Relaxed crystal structures

Zn2GeO4 (Fd-3m), relaxed in r2SCAN:
{"group": "Fd-3m", "origin": 2, "cell": {"a": 8.329}, "sites": [["Zn", "16c", 0, 0, 0], ["Ge", "8b", 0.375, 0.375, 0.375], ["O", "32e", 0.2514, 0.2514, 0.2514]]}

Cd2GeO4 (Fd-3m), relaxed in r2SCAN:
{"group": "Fd-3m", "origin": 2, "cell": {"a": 8.883}, "sites": [["Cd", "16c", 0, 0, 0], ["Ge", "8b", 0.375, 0.375, 0.375], ["O", "32e", 0.2592, 0.2592, 0.2592]]}
